Relaxed crystal structures

Mg2Al2Ti5O15 (C2/m), relaxed in r2SCAN:
{"group": "C2/m", "cell": {"a": 17.852, "b": 2.996, "c": 9.409, "beta": 98.38}, "sites": [["Al", "4i", 0.1558, 0, 0.7171], ["Ti", "2a", 0, 0, 0], ["Mg", "4i", 0.1964, 0, 0.3959], ["Ti", "4i", 0.3198, 0, 0.9446], ["Ti", "4i", 0.483, 0, 0.6537], ["O", "2c", 0, 0, 0.5], ["O", "4i", 0.0102, 0, 0.2099], ["O", "4i", 0.1799, 0, 0.169], ["O", "4i", 0.2009, 0, 0.9095], ["O", "4i", 0.2271, 0, 0.6125], ["O", "4i", 0.3855, 0, 0.6153], ["O", "4i", 0.3959, 0, 0.2959], ["O", "4i", 0.4278, 0, 0.9948]]}
